Relaxed structures from a DFT study of CH3 adsorbed on Pt(111)

They can include metastable forms and reference structures, such as a clean host or a free molecule. Learned potentials proposed many of the starting structures, and made any amorphous part.

A slab (CH3Pt76), relaxed in rev-vdW-DF2 with the first 38 atoms held:
80
Lattice="12.1874 0 0 -6.0937 10.5546 0 0 0 22.5" pbc="T T F"
Pt 0 0 6
Pt 4.811 0.555 6
Pt 9.622 1.111 6
Pt 2.245 1.667 6
Pt 7.056 2.222 6
Pt -0.321 2.777 6
Pt 4.49 3.333 6
Pt 9.301 3.889 6
Pt 1.924 4.444 6
Pt 6.735 5 6
Pt -0.641 5.555 6
Pt 4.169 6.111 6
Pt -3.207 6.666 6
Pt 1.604 7.222 6
Pt 6.414 7.777 6
Pt -0.962 8.333 6
Pt 3.849 8.888 6
Pt -3.528 9.444 6
Pt 1.283 9.999 6
Pt 3.207 0.37 8.283
Pt 8.018 0.926 8.283
Pt 0.641 1.481 8.283
Pt 5.452 2.037 8.283
Pt 10.263 2.592 8.283
Pt 2.886 3.148 8.283
Pt 7.697 3.703 8.283
Pt 0.321 4.259 8.283
Pt 5.132 4.814 8.283
Pt -2.245 5.37 8.283
Pt 2.566 5.925 8.283
Pt 7.377 6.481 8.283
Pt 0 7.036 8.283
Pt 4.811 7.592 8.283
Pt -2.566 8.147 8.283
Pt 2.245 8.703 8.283
Pt -5.132 9.258 8.283
Pt -0.321 9.814 8.283
Pt 4.49 10.369 8.283
Pt 1.608 0.185 10.541
Pt 6.418 0.737 10.541
Pt 11.229 1.295 10.54
Pt 3.853 1.857 10.54
Pt 8.662 2.404 10.541
Pt 1.292 2.966 10.539
Pt 6.096 3.518 10.541
Pt -1.281 4.072 10.541
Pt 8.335 5.185 10.538
Pt 0.968 5.738 10.541
Pt -1.602 6.849 10.54
Pt -4.172 7.959 10.539
Pt 0.65 8.511 10.539
Pt 5.455 9.071 10.541
Pt -1.921 9.627 10.539
Pt 2.891 10.176 10.538
Pt 3.541 4.646 10.572
Pt 5.758 6.293 10.574
Pt 3.223 7.39 10.574
Pt 0.009 0.008 12.835
Pt 4.819 0.561 12.834
Pt 9.63 1.121 12.832
Pt 2.252 1.674 12.834
Pt 7.063 2.23 12.832
Pt -0.314 2.786 12.832
Pt 4.497 3.335 12.831
Pt 9.312 3.896 12.832
Pt 1.931 4.447 12.829
Pt 6.751 5.006 12.829
Pt -0.632 5.565 12.833
Pt -3.196 6.674 12.833
Pt 1.607 7.233 12.831
Pt 6.428 7.788 12.83
Pt -0.956 8.343 12.832
Pt 3.855 8.904 12.829
Pt -3.518 9.452 12.833
Pt 1.291 10.008 12.832
Pt 4.177 6.118 13.036
C 4.186 6.129 15.108
H 5.228 6.047 15.442
H 3.74 7.074 15.443
H 3.594 5.271 15.451
